Relaxed structures: Tl3Pt on amorphous SiO2

The learned potential PET-MAD made the oxide and the electrode by melting and quenching. DFT then relaxed the atoms toward forces of 0.1 eV/Å.

A periodic stack of oxide and electrode (O68Pt12Si34Tl36), relaxed in r2SCAN:
150
Lattice="10.5 0 0 0 10.5 0 0 0 26.4821" pbc="T T T"
O 2.217 3.302 0.049
Si 5.77 1.172 0.139
Si 2.623 7.399 0.23
O 6.901 7.8 0.281
O 2.142 5.852 0.381
Si 5.429 8.533 0.445
O 9.395 8.928 0.442
O 4.356 1.86 0.457
O 8.671 3.275 0.669
Si 8.287 8.003 1.143
Si 3.159 2.667 1.175
O 6.851 1.447 1.3
O 2.222 8.401 1.444
O 9.07 6.654 1.658
Si 8.191 2.183 1.838
O 2.157 1.709 1.995
O 5.089 8.684 2.009
O 9.304 1.042 2.206
O 3.803 3.739 2.219
O 7.762 8.745 2.47
Si 1.983 8.975 2.966
O 0.405 9.471 2.978
Si 6.261 8.855 3.071
Si 9.377 6.285 3.204
O 7.788 2.855 3.272
Si 9.976 0.237 3.478
O 2.76 10.304 3.544
Si 2.125 1.323 3.569
O 0.085 5.226 3.668
Si 3.924 3.722 3.845
O 6.237 10.297 3.768
O 8.002 5.788 3.912
O 2.602 7.752 3.855
O 0.597 1.248 4.125
O 6.03 7.634 4.07
O 5.409 3.309 4.303
O 10.006 7.417 4.257
O 2.937 2.502 4.359
O 3.588 5.224 4.386
O 8.809 10.35 4.573
Si 6.925 2.888 4.661
Si 3.123 6.683 4.962
Si 7.235 10.449 5.049
Si 0.224 6.157 5.077
O 6.986 1.483 5.508
Si 7.988 5.514 5.53
O 7.52 3.983 5.693
O 1.684 6.37 5.731
Si 5.962 7.716 5.673
O 4.346 7.325 5.887
O 6.674 9.204 6.019
O 9.531 5.673 6.1
O 6.938 6.544 6.249
Tl 1.617 3.582 7.367
Tl 1.504 0.111 7.719
Tl 4.748 2.919 8.113
Tl 4.102 9.027 8.622
Tl 9.356 2.101 8.704
Tl 0.215 7.602 8.904
Tl 8.291 5.325 9.306
Tl 3.291 5.872 9.288
Tl 6.828 0.104 9.436
Pt 2.462 2.051 9.606
Pt 6.829 3.055 9.85
Tl 9.657 10.161 10.433
Pt 1.957 9.94 10.513
Tl 0.8 4.473 10.663
Pt 8.601 7.662 11.091
Tl 4.323 3.377 11.219
Tl 6.125 6.509 11.221
Pt 3.517 7.844 11.246
Pt 8.91 2.915 11.515
Tl 4.3 10.494 11.839
Pt 6.59 1.436 12.004
Tl 1.137 1.766 12.086
Tl 0.753 7.874 12.179
Pt 4.097 5.622 12.79
Tl 9.106 5.404 12.858
Tl 7.242 9.22 12.92
Tl 6.456 3.988 13.569
Tl 9.037 1.124 13.693
Tl 1.581 5.677 14.07
Tl 4.358 8.034 14.122
Tl 3.251 3.029 14.235
Tl 1.738 10.005 14.307
Tl 5.673 1.109 14.681
Tl 7.187 6.789 15.05
Tl 9.502 9.018 15.357
Tl 10.183 3.423 15.638
Pt 2.113 7.59 16.041
Pt 3.947 9.935 16.062
Pt 7.905 1.485 16.241
Pt 1.908 1.636 16.228
Tl 4.09 5.557 16.193
Tl 10.401 6.389 17.155
Tl 6.507 9.439 17.195
Tl 7.015 3.797 17.491
Tl 4.465 1.66 17.696
Tl 10.025 0.984 17.857
Tl 2.057 3.812 18.021
Tl 1.919 9.573 17.969
O 3.674 9.61 20.438
O 3.66 1.971 20.62
O 4.986 4.455 20.571
O 8.209 0.314 20.668
O 5.346 7.214 20.706
O 10.308 9.004 20.846
O 6.16 2.168 21.101
Si 4.88 8.731 21.145
Si 3.3 0.515 21.246
O 5.975 9.946 21.176
Si 4.763 2.996 21.285
O 1.695 0.473 21.4
Si 6.869 0.78 21.484
Si 5.271 5.77 21.523
Si 8.961 9.662 21.535
Si 0.73 9.82 21.961
O 7.897 8.614 22.188
O 6.58 5.314 22.453
O 3.998 5.836 22.543
O 4.1 0.511 22.687
O 4.347 8.455 22.655
O 9.89 10.446 22.669
O 4.245 3.297 22.813
O 7.425 1.031 22.997
O 1.537 8.894 22.999
Si 4.498 9.731 23.633
Si 3.943 4.666 23.675
Si 7.321 8.511 23.724
O 6.088 9.578 24.038
Si 6.657 5.52 24.112
O 6.653 7.127 24.135
O 2.52 4.736 24.443
Si 7.783 1.517 24.495
O 8.789 2.786 24.501
O 8.713 8.637 24.525
Si 1.801 9.156 24.577
O 5.241 4.905 24.662
O 3.307 9.781 24.747
O 7.896 5.03 25.075
O 6.362 1.8 25.239
O 0.552 10.007 25.177
O 1.806 7.768 25.364
O 8.572 0.479 25.456
Si 9.492 9.668 25.493
Si 8.997 3.924 25.65
O 0.037 4.523 25.644
Si 1.673 4.645 25.851
O 4.223 7.607 26.363
O 5.527 10.077 26.451

A periodic stack of oxide and electrode (O68Pt12Si34Tl36), relaxed in r2SCAN:
150
Lattice="10.5 0 0 0 10.5 0 0 0 27.2595" pbc="T T T"
O 1.563 6.434 0.078
O 3.764 0.547 0.196
O 2.811 4.125 0.706
O 5.418 9.093 0.971
Si 6.821 8.317 1.115
O 10.187 8.114 1.19
Si 0.662 6.836 1.375
Si 4.375 10.236 1.423
O 7.967 9.395 1.466
O 10.312 5.475 1.641
O 1.826 1.883 2.021
O 10.186 0.15 2.075
Si 2.582 3.344 2.128
Si 9.431 9.219 2.125
O 3.12 9.432 2.064
O 5.119 0.841 2.348
O 6.67 7.179 2.297
O 10.036 2.874 2.507
O 1.59 7.3 2.637
Si 0.383 1.476 2.7
Si 0.028 4.395 2.834
O 3.973 3.106 2.909
O 4.116 7.125 3.007
O 1.638 4.275 3.069
Si 2.872 8.177 3.051
Si 5.605 7.521 3.465
Si 4.719 1.823 3.558
O 9.196 8.646 3.636
O 5.727 9.157 3.763
O 9.842 5.116 4.075
O 0.627 1.041 4.26
O 6.001 2.417 4.37
O 2.761 8.867 4.517
O 3.781 0.968 4.567
O 8.705 2.479 4.722
O 7.413 4.725 5.062
O 5.861 7.204 5.069
Si 7.222 3.079 5.152
Si 8.975 8.543 5.246
Si 8.932 5.337 5.372
Si 5.978 8.852 5.371
Si 3.343 10.131 5.373
O 8.991 6.949 5.691
Si 0.508 0.409 5.751
O 7.523 9.156 5.76
O 10.127 9.531 5.855
O 4.725 9.584 6.131
O 2.039 0.089 6.261
Si 9.178 2.691 6.31
Tl 4.179 4.668 6.415
O 9.588 4.289 6.488
O 10.287 1.575 6.686
O 7.554 2.653 6.747
Tl 3.822 6.876 8.479
Tl 2.034 4.064 8.668
Tl 7.386 0.175 9.15
Tl 5.408 3.702 9.311
Tl 9.742 8.619 9.266
Tl 2.436 9.665 9.293
Tl 9.837 5.002 9.824
Pt 5.107 8.821 9.901
Pt 1.434 7.089 10
Tl 7.002 6.864 10.116
Tl 4.582 0.936 10.71
Tl 0.716 1.507 10.796
Pt 2.935 3.073 11.128
Pt 7.515 4.346 11.137
Pt 9.327 10.242 11.646
Pt 6.532 9.924 12.007
Tl 1.933 5.45 12.157
Tl 4.288 7.713 12.286
Tl 0.975 8.686 12.342
Tl 7.853 1.913 12.522
Tl 5.232 3.796 12.559
Tl 9.319 4.969 13.19
Tl 8.24 8.63 13.695
Tl 2.486 2.693 13.808
Tl 6.174 6.199 14.191
Tl 4.933 10.362 14.226
Pt 2.725 8.488 14.443
Tl 10.367 0.724 14.519
Pt 7.666 0.683 15.126
Tl 3.09 5.616 15.42
Pt 8.612 6.374 15.425
Pt 2.496 0.598 15.488
Tl 6.116 3.006 15.556
Tl 0.408 7.706 15.68
Pt 4.81 7.731 16.119
Tl 9.424 4.081 16.715
Tl 7.382 8.915 16.682
Pt 2.494 8.801 17.166
Tl 2.336 2.816 17.368
Tl 4.576 0.392 17.532
Tl 6.421 5.836 17.497
Tl 0.327 10.305 17.806
Tl 8.217 1.484 17.901
Tl 9.374 7.217 18.412
Tl 1.948 6.268 18.612
Tl 4.449 8.124 19.084
Tl 7.285 9.335 19.839
O 0.321 3.356 20.076
O 2.623 2.277 20.874
O 5.107 1.138 21.092
Si 1.028 2.283 21.137
O 6.258 5.845 21.091
O 0.485 0.749 21.206
O 8.732 4.428 21.307
O 0.225 8.469 21.342
Si 10.346 4.317 21.355
Si 4.053 2.325 21.598
O 4.711 3.779 21.591
O 0.415 5.811 21.725
Si 7.692 5.543 21.862
O 8.564 6.899 22.02
Si 0.379 9.913 22.124
Si 10.169 7.18 22.19
Si 5.429 5.04 22.291
O 0.561 3.248 22.398
Si 5.063 0.479 22.604
O 4.35 9.533 22.747
O 1.715 9.816 23.035
O 9.511 9.951 23.031
O 3.983 1.658 23.102
O 6.858 4.842 23.122
O 4.326 5.734 23.222
O 6.437 0.575 23.45
Si 3.067 9.298 23.745
O 10.327 7.624 23.775
O 2.977 7.739 24.158
Si 9.372 8.872 24.269
O 7.924 8.185 24.499
O 0.062 1.822 24.561
Si 4.018 6.567 24.58
O 5.417 7.256 25.044
Si 6.526 0.692 25.081
O 3.358 10.149 25.074
O 7.998 1.253 25.502
Si 6.668 8.156 25.523
O 9.78 9.821 25.541
Si 9.605 0.96 25.614
O 5.234 1.548 25.58
O 2.525 2.03 25.749
O 3.354 5.574 25.693
O 6.274 9.716 25.692
Si 0.972 2.474 25.798
Si 3.73 0.972 25.919
O 1.083 4.091 26.016
Si 2.209 5.052 26.744
O 10.446 1.671 26.869
O 7.135 7.591 26.968

A periodic stack of oxide and electrode (O68Pt12Si34Tl36), relaxed in r2SCAN:
150
Lattice="10.5 0 0 0 10.5 0 0 0 27.5985" pbc="T T T"
Si 3.105 5.649 0.172
Si 1.687 9.852 0.386
O 0.724 2.392 0.543
Si 0.441 6.953 0.616
O 1.583 5.8 0.742
O 1.121 8.402 0.756
O 6.493 8.66 1.109
O 3.996 4.796 1.254
Si 4.099 3.157 1.359
O 1.729 0.28 1.712
O 9.734 6.908 1.677
Si 1.384 1.857 1.945
O 5.37 2.524 2.129
O 2.767 2.667 2.142
O 7.169 0.503 2.377
Si 6.871 9.385 2.493
Si 6.396 1.751 3.12
O 8.195 8.599 3.105
O 0.372 2.043 3.2
Si 9.346 7.417 3.153
O 5.434 9.281 3.277
O 7.33 2.919 3.744
O 8.787 6.111 3.925
O 0.286 7.753 3.882
O 3.221 0.476 4.384
O 5.687 1.024 4.402
Si 4.701 10.228 4.381
Si 0.063 2.515 4.735
O 0.073 4.154 4.714
Si 9.51 5.321 5.146
Si 7.724 3.11 5.321
Si 1.017 7.264 5.276
O 9.084 2.141 5.383
O 2.28 6.228 5.392
O 1.222 1.811 5.64
O 4.5 9.178 5.595
Si 2.728 1.213 5.787
O 8.273 4.555 5.846
O 1.637 8.647 5.85
O 10.284 6.456 6.024
O 3.72 2.442 6.124
O 6.344 2.991 6.166
O 4.443 5.002 6.404
Si 3.128 8.956 6.471
Si 4.855 3.439 6.76
Si 3.13 5.972 6.813
O 2.842 0.031 6.954
O 3.526 7.578 7.249
O 2.394 5.349 8.056
Tl 7.21 6.853 8.406
Tl 8.086 1.252 8.845
Tl 5.264 2.836 9.23
Tl 0.576 0.212 9.342
Tl 9.446 4.835 9.305
Tl 5.836 9.479 9.77
Tl 4.24 6.209 9.872
Tl 2.126 3.664 9.978
Pt 10.083 2.592 10.764
Pt 7.45 3.357 10.814
Tl 8.649 8.806 10.851
Tl 3.238 10.255 11.158
Pt 5.617 1.28 11.4
Tl 0.876 7.61 11.546
Pt 8.365 0.868 11.945
Pt 2.636 5.613 12.084
Tl 7.578 5.974 12.078
Tl 4.562 3.631 12.457
Tl 0.784 0.794 12.602
Pt 6.533 9.443 12.78
Tl 0.362 4.162 12.938
Tl 4.32 7.743 13.071
Tl 7.865 3.095 13.802
Tl 5.314 0.984 14.221
Tl 9.623 6.466 14.521
Tl 8.783 10.207 14.488
Tl 5.838 5.49 14.714
Tl 1.564 8.354 14.717
Pt 0.045 2.147 14.892
Tl 2.636 4.954 14.937
Tl 6.344 8.586 15.607
Tl 2.468 1.528 15.844
Pt 4.602 3.203 15.93
Pt 9.319 4.129 16.132
Pt 0.406 10.311 16.377
Pt 7.702 6.327 16.582
Tl 3.55 7.258 16.98
Tl 9.503 8.257 17.289
Tl 5.145 0.591 17.471
Tl 7.121 3.1 17.459
Pt 5.425 5.321 17.632
Tl 0.743 5.414 17.624
Tl 9.977 1.947 17.923
Tl 3.221 3.779 18.502
Tl 2.154 9.817 18.554
Tl 6.096 8.14 18.921
Tl 8.4 5.792 19.3
O 8.083 1.8 20.441
Tl 5.507 5.028 20.423
O 0.103 2.945 20.77
O 0.173 0.194 20.876
Si 9.714 1.567 20.909
O 0.676 8.002 21.21
O 1.301 5.275 21.478
Si 0.423 9.463 21.945
O 6.578 0.288 21.974
Si 7.558 1.599 22.012
Si 0.497 3.924 21.983
Si 1.285 6.778 22.129
O 9.134 1.517 22.481
O 2.774 7.257 22.589
O 9.688 4.487 22.791
O 9.535 9.342 22.756
O 4.481 9.25 22.905
O 1.768 9.643 22.896
O 6.781 2.636 23.022
O 1.32 3.014 23.061
Si 5.852 10.044 23.239
Si 3.025 8.675 23.369
O 0.351 6.712 23.46
O 7.042 9.058 23.781
Si 10.071 5.423 24.069
Si 8.617 9.437 24.066
O 5.446 0.746 24.267
Si 6.056 2.256 24.443
O 8.612 0.398 24.747
Si 1.161 3.095 24.68
O 4.958 3.349 24.886
O 8.763 5.883 24.886
O 0.645 4.609 24.98
O 3.036 8.412 24.977
O 9.268 8.458 25.145
O 2.552 2.622 25.32
O 0.108 2.15 25.44
O 7.041 2.177 25.725
Si 8.916 7.115 25.936
Si 3.791 3.363 26.011
Si 7.95 0.911 26.135
O 5.312 8.593 26.242
O 3.279 4.852 26.366
Si 3.736 8.438 26.45
O 10.216 6.752 26.799
O 7.569 7.399 26.759
O 7.225 10.142 26.775
O 0.72 0.066 26.904
Si 0.052 1.539 26.933
Si 6.656 8.69 27.116
O 8.983 1.416 27.255
O 3.146 9.679 27.306
O 4.179 2.628 27.409
O 3.577 7.136 27.395

A periodic stack of oxide and electrode (O68Pt12Si34Tl36), relaxed in r2SCAN:
150
Lattice="10.5 0 0 0 10.5 0 0 0 26.5778" pbc="T T T"
Si 7.739 4.174 0.114
O 6.446 5.135 0.161
O 0.371 2.894 0.542
Si 4.948 5.579 0.576
O 9.073 4.887 0.679
O 2.917 2.323 0.947
O 9.009 9.556 0.941
O 7.537 2.855 1.026
O 1.101 5.352 1.17
Si 10.415 4.252 1.311
O 4.905 6.998 1.362
Si 3.809 8.194 1.379
O 4.317 4.464 1.546
O 2.37 7.594 1.778
O 5.282 2.026 1.918
Si 3.962 2.957 1.995
O 10.226 7.44 1.954
Si 1.132 6.655 2.143
Si 9.614 8.895 2.29
Si 6.779 2.41 2.384
O 4.206 9.338 2.42
O 10.203 4.005 2.905
O 0.328 9.689 2.991
O 7.644 1.244 3.124
O 8.361 8.894 3.311
O 3.322 3.029 3.471
O 6.611 3.629 3.469
O 7.602 6.377 3.589
O 1.223 1.468 3.674
O 1.197 6.058 3.66
Si 4.678 9.517 3.95
Si 7.393 7.925 4.131
O 5.11 0.564 4.172
Si 0.352 4.769 4.196
O 5.905 8.479 4.189
Si 0.542 0.134 4.295
Si 2.204 2.462 4.496
Si 8.175 1.141 4.674
O 9.57 0.448 4.868
O 1.312 3.746 5.006
O 3.522 9.283 5.031
Si 6.86 3.498 5.075
O 9.641 5.312 5.137
Si 8.162 5.946 5.085
O 8.264 2.68 5.214
O 7.997 7.494 5.635
O 1.328 10.1 5.583
O 7.12 0.417 5.682
Si 5.576 0.992 5.686
O 2.834 1.603 5.7
O 5.682 2.63 5.765
O 7.093 4.933 5.77
Si 2.935 10.439 6.126
O 4.615 0.303 6.751
Tl 0.336 7.513 7.27
Tl 5.237 6.978 7.846
Tl 2.511 5.248 7.915
Tl 9.556 2.12 8.012
Tl 2.871 9.438 8.582
Tl 8.471 9.601 8.587
Tl 6.111 2.221 9.094
Tl 1.88 2.032 9.484
Tl 7.643 5.004 9.655
Pt 9.435 7.187 9.674
Pt 1.563 7.315 9.972
Pt 6.824 7.653 9.991
Pt 4.128 7.642 10.467
Tl 0.33 4.871 10.642
Pt 4.152 2.325 11.018
Tl 4.002 4.971 10.962
Pt 3.595 10.237 11.079
Tl 0.728 9.863 11.23
Tl 6.367 10.14 11.265
Tl 9.232 1.962 11.815
Tl 9.073 7.75 12.327
Tl 5.848 7.093 12.615
Tl 2.159 2.196 12.926
Tl 1.978 6.93 13.001
Tl 5.968 2.369 13.147
Tl 10.245 4.781 13.792
Pt 0.436 9.158 13.94
Tl 3.252 9.83 13.868
Pt 8.366 2.862 14.408
Tl 7.408 9.442 14.532
Tl 0.036 1.153 15.035
Tl 7.226 5.415 14.98
Pt 4.144 1.667 15.193
Pt 9.231 7.33 15.178
Tl 4.199 6.754 15.318
Tl 2.408 4.073 15.443
Pt 4.958 9.48 16.036
Pt 6.782 1.077 16.136
Tl 0.939 8.36 16.585
Tl 5.497 3.562 16.704
Tl 10.279 5.45 17.058
Tl 2.464 0.98 17.245
Tl 8.678 2.873 17.211
Tl 7.024 7.652 17.31
Tl 9.018 10.166 17.542
Tl 3.49 8.387 18.187
Tl 5.92 0.101 18.606
O 5.2 4.259 19.568
O 2.909 2.509 20.509
O 7.764 3.458 20.519
O 0.117 3.519 20.583
Si 4.003 3.786 20.627
Si 6.357 4.262 20.791
O 2.694 4.801 20.813
Tl 3.696 10.084 20.958
O 9.356 1.297 21.056
Si 1.676 3.513 21.102
O 0.276 9.409 21.097
Si 9.178 2.916 21.177
O 6.721 5.775 21.256
O 8.895 7.269 21.333
O 5.186 3.612 21.797
Si 10.071 0.166 21.954
Si 9.918 8.318 22.009
Si 7.671 6.65 22.231
O 1.553 3.222 22.686
O 8.987 3.232 22.743
O 9.092 9.584 22.72
O 6.968 7.914 22.961
O 0.552 0.819 23.067
O 0.294 7.49 23.09
O 8.252 5.689 23.385
O 2.549 5.369 23.574
Si 8.949 4.337 23.921
Si 1.518 4.193 23.968
O 3.603 7.663 24.093
O 5.257 9.678 24.153
O 10.493 4.646 24.283
Si 6.626 8.737 24.314
O 1.418 9.33 24.536
Si 0.796 0.313 24.604
Si 0.643 7.909 24.631
Si 2.975 6.344 24.773
Si 4.487 8.569 25.094
O 7.683 9.593 25.137
O 8.083 3.771 25.152
O 2.143 3.639 25.333
O 9.896 0.296 25.395
O 1.559 6.845 25.409
O 5.886 7.728 25.374
O 1.778 1.188 25.495
O 9.785 8.12 25.468
O 3.978 5.719 25.853
Si 9.076 9.513 25.918
Si 1.788 2.506 26.422
O 3.734 8.891 26.476

A periodic stack of oxide and electrode (O68Pt12Si34Tl36), relaxed in r2SCAN:
150
Lattice="10.5 0 0 0 10.5 0 0 0 27.1234" pbc="T T T"
O 5.694 4.246 0.067
Si 0.731 5.908 0.263
O 1.37 1.632 0.439
Si 0.418 2.965 0.612
O 4.638 7.893 0.752
O 7.449 9.378 0.76
O 0.92 9.562 0.946
O 0.937 4.449 0.952
O 0.298 7.017 1.37
Si 5.599 4.955 1.509
O 4.115 5.574 1.733
O 6.832 6.076 1.653
O 9.814 2.695 1.782
Si 1.022 8.331 2.005
Si 3.995 7.182 2.054
O 6.207 0.399 2.322
O 2.529 7.824 2.304
Si 7.474 9.853 2.279
O 8.943 -0.001 2.573
O 6.178 4.146 2.836
O 8.832 4.825 3.068
Si 7.309 5.358 3.07
Si 9.595 3.413 3.224
O 4.853 7.394 3.378
O 7.225 8.689 3.378
O 0.319 8.887 3.379
Si 5.476 0.615 3.729
Si 10.078 10.306 3.728
O 0.766 0.951 3.861
O 4.216 1.616 3.922
O 0.555 3.567 3.952
O 8.726 2.481 4.22
Si 6.179 7.75 4.246
O 7.04 6.325 4.323
O 5.009 9.718 4.402
O 6.638 1.171 4.712
Si 0.975 2.268 4.846
O 9.247 -0.001 5.138
Si 3.763 1.643 5.512
O 2.413 2.518 5.518
Si 8.97 1.574 5.563
O 5.795 8.026 5.811
O 3.54 0.155 6.109
O 10.428 2.088 6.09
Tl 0.954 6.879 6.095
Si 4.86 9.446 6.106
Si 6.362 1.348 6.302
O 5.023 2.301 6.385
O 7.859 1.833 6.736
O 6.017 10.392 6.902
Tl 3.753 5.611 7.272
Tl 8.732 5.761 7.531
Tl 9.815 8.744 8.196
Tl 3.447 8.663 8.272
Tl 0.815 4.142 8.423
Pt 1.468 6.87 9.019
Tl 1.387 1.171 9.185
Tl 6.334 4.949 9.276
Tl 8.769 2.963 9.814
Tl 3.821 3.172 9.861
Tl 6.421 0.328 10.025
Pt 9.564 0.128 10.184
Pt 3.655 10.453 10.344
Tl 8.119 7.618 10.597
Pt 10.1 5.658 10.789
Tl 1.304 8.801 11.018
Tl 2.251 5.519 11.314
Tl 4.807 8.19 11.793
Pt 7.666 5.134 11.901
Pt 4.88 5.285 11.911
Tl 10.054 1.341 12.533
Tl 6.294 2.873 12.701
Tl 3.149 1.199 12.766
Tl 7.565 9.72 12.802
Tl 10.008 4.71 13.428
Tl 0.027 7.988 13.782
Pt 1.241 2.66 14.188
Tl 3.39 4.499 14.19
Tl 6.351 6.159 14.2
Tl 3.414 8.269 14.815
Tl 5.608 0.289 14.974
Pt 9.291 10.33 14.955
Pt 7.808 8.17 15.259
Pt 1.372 6.065 15.376
Tl 8.857 2.506 15.646
Tl 1.262 0.36 15.832
Pt 3.488 2.121 15.792
Tl 9.219 5.948 16.345
Tl 5.735 3.593 16.533
Pt 5.56 8.428 16.754
Tl 1.356 3.689 17.136
Tl 3.611 6.188 17.241
Tl 0.779 8.215 17.373
Tl 7.949 10.009 17.613
Tl 3.838 0.306 17.866
Tl 6.784 6.155 18.244
Tl 4.984 8.477 19.547
O 8.834 4.061 19.939
O 0.721 5.414 20.281
O 0.779 2.672 20.358
Si 10.381 4.017 20.563
O 1.945 0.25 21.296
O 1.971 7.881 21.318
Si 8.244 4.405 21.477
Si 1.404 6.312 21.511
Si 1.051 1.618 21.594
O 8.133 6.024 21.594
O 9.073 8.465 21.645
O 10.059 0.887 21.785
O 6.91 3.692 22.041
O 2.545 5.26 22.024
O 9.719 3.971 22.107
Si 1.857 9.33 22.154
Si 9.543 9.905 22.327
Si 9.128 7.012 22.426
O 0.169 6.521 22.51
O 1.84 2.648 22.679
O 4.353 3.447 22.887
Si 2.805 3.976 23.022
O 0.439 9.378 22.986
O 8.152 10.219 23.064
Si 5.92 3.17 23.253
O 2.918 9.512 23.358
O 6.258 1.581 23.492
O 8.668 6.859 23.962
Si 7.538 0.781 24.096
O 8.743 1.833 24.415
O 2.577 4.735 24.477
O 6.261 3.935 24.622
O 2.031 7.501 24.642
Si 2.48 9.077 24.871
Si 2.755 6.161 25.269
O 4.323 6.532 25.485
O 7.266 10.463 25.468
Si 8.835 6.61 25.554
O 1.436 10.114 25.595
O 6.26 8.152 25.84
O 3.803 9.11 25.782
Si 9.07 2.062 25.981
O 7.742 5.505 26.028
Si 6.889 4.131 26.098
O 10.229 6.004 26.118
O 8.768 8.142 26.105
O 10.249 3.122 26.255
Si 4.753 7.897 26.273
Si 7.474 9.088 26.325
O 9.684 0.652 26.61
O 7.727 2.798 26.553
O 2.203 6.152 26.784
Si 0.749 0.22 26.955

A periodic stack of oxide and electrode (O68Pt12Si34Tl36), relaxed in r2SCAN:
150
Lattice="10.5 0 0 0 10.5 0 0 0 25.2699" pbc="T T T"
Si 6.586 4.673 0.283
Si 3.842 5.808 0.418
O 8.986 2.455 0.48
O 2.98 4.47 0.796
Si 4.03 0.112 0.913
O 5.351 5.498 0.857
Si 0.347 6.969 0.932
O 5.38 9.675 0.875
O 7.971 9.848 0.933
O 0.628 5.378 1.033
O 9.229 7.138 0.988
O 3.395 7.114 1.227
O 2.75 9.687 1.238
O 0.929 2.699 1.274
O 7.779 4.834 1.372
Si 1.575 4.183 1.55
Si 9.941 2.198 1.763
Si 8.395 6.184 2
Si 2.666 8.293 2.037
O 4.128 1.262 2.065
O 1.106 7.822 2.105
O 9.797 0.634 2.275
Si 8.3 10.44 2.4
O 7.355 1.22 2.659
O 7.19 7.016 2.675
O 9.471 3.176 2.96
O 9.527 5.88 3.104
O 1.688 4.22 3.168
O 5.652 3.076 3.389
O 3.455 8.623 3.433
Si 4.456 1.911 3.53
O 7.947 9.347 3.569
O 3.445 6.125 3.888
Si 6.763 1.974 3.959
Si 7.299 7.9 4.025
O 3.092 2.32 4.3
O 5.5 1 4.472
Si 1.882 3.379 4.545
Si 4.132 7.538 4.451
Si 9.446 3.198 4.581
O 5.74 7.856 4.602
Si 9.66 6.137 4.684
O 8.029 2.401 4.909
O 0.463 2.656 4.971
O 0.716 6.556 5
O 8.444 7.207 5.009
Si 2.304 6.109 5.128
O 9.325 4.658 5.295
O 2.26 4.549 5.631
O 3.179 7.365 5.831
Tl 9.106 10.013 7.077
Tl 5.539 5.088 7.325
Tl 2.188 10.054 7.39
Tl 5.708 2.072 7.592
Tl 7.471 7.188 8.3
Tl 1.678 3.194 8.687
Tl 0.434 7.812 8.904
Pt 7.917 1.171 8.995
Pt 3.608 1.212 9.124
Tl 8.908 3.792 9.056
Tl 3.418 6.615 9.08
Tl 5.801 9.964 9.82
Pt 8.547 9.139 9.858
Pt 6.697 5.147 10.042
Pt 0.56 5.344 10.049
Pt 3.131 9.131 10.033
Tl 10.41 0.994 10.269
Tl 4.192 3.699 10.626
Tl 6.875 2.528 11.254
Tl 8.99 6.688 11.396
Tl 2.664 0.939 11.722
Tl 5.441 6.781 11.817
Tl 1.852 5.007 12.436
Tl 1.923 8.167 12.397
Tl 9.914 3.028 12.547
Tl 9.377 9.773 12.532
Pt 7.432 4.824 12.866
Tl 5.909 9.655 12.977
Tl 4.632 3.722 13.803
Pt 7.856 7.733 13.818
Pt 4.092 0.916 14.043
Pt 3.673 6.503 13.956
Pt 1.439 10.45 14.093
Tl 7.091 1.925 14.362
Tl 9.441 5.298 14.654
Tl 1.944 2.74 15.03
Tl 10.255 8.513 15.23
Tl 6.069 6.282 15.315
Tl 3.747 8.902 15.406
Tl 9.803 1.341 15.755
Tl 7.163 9.574 15.979
Tl 1.927 6.138 16.098
Pt 5.997 3.698 16.269
Tl 4.818 1.179 16.957
Tl 1.721 10.374 17.146
Tl 8.354 3.643 17.574
Tl 9.557 6.685 17.683
Tl 4.096 4.695 17.92
O 7.535 9.703 19.468
O 9.395 1.105 19.76
O 6.668 6.864 19.914
O 1.774 1.433 19.951
O 6.946 1.873 20.19
O 4.386 2.163 20.191
Si 7.939 0.59 20.314
Si 7.065 8.384 20.353
O 1.345 5.283 20.472
Si 0.248 1.474 20.576
O 5.869 4.34 20.607
Si 5.748 2.729 20.881
Si 3.041 1.723 20.97
O 0.07 2.988 21.202
Si 6.497 5.747 21.155
O 6.005 9.084 21.428
O 8.205 8.2 21.548
Si 1.29 4.009 21.557
O 0.331 0.303 21.667
Si 1.614 6.324 21.737
O 3.114 6.882 21.677
O 2.579 3.055 21.784
O 7.936 5.303 21.785
O 7.934 0.222 21.927
O 3.394 0.501 21.977
O 0.662 7.579 22.084
O 5.573 6.521 22.253
Si 7.327 9.281 22.439
O 5.596 2.48 22.493
O 1.341 5.082 22.807
Si 4.189 7.142 22.859
Si 0.293 0.102 23.247
O 7.973 2.473 23.322
Si 8.495 5.373 23.315
O 4.025 8.722 23.312
Si 3.287 10.186 23.379
Si 10.364 7.819 23.483
O 9.163 6.789 23.564
O 9.8 9.354 23.584
O 1.717 10.033 23.716
Si 6.469 2.249 23.838
O 9.579 4.238 23.802
O 10.431 1.554 23.863
O 7 8.905 23.97
O 3.815 6.195 24.119
Si 9.31 2.681 24.181
O 7.158 5.332 24.205
O 6.453 0.773 24.434
O 3.829 0.594 24.634
O 0.831 7.53 24.76
O 6.097 3.196 25.103
Si 6.698 9.905 25.224
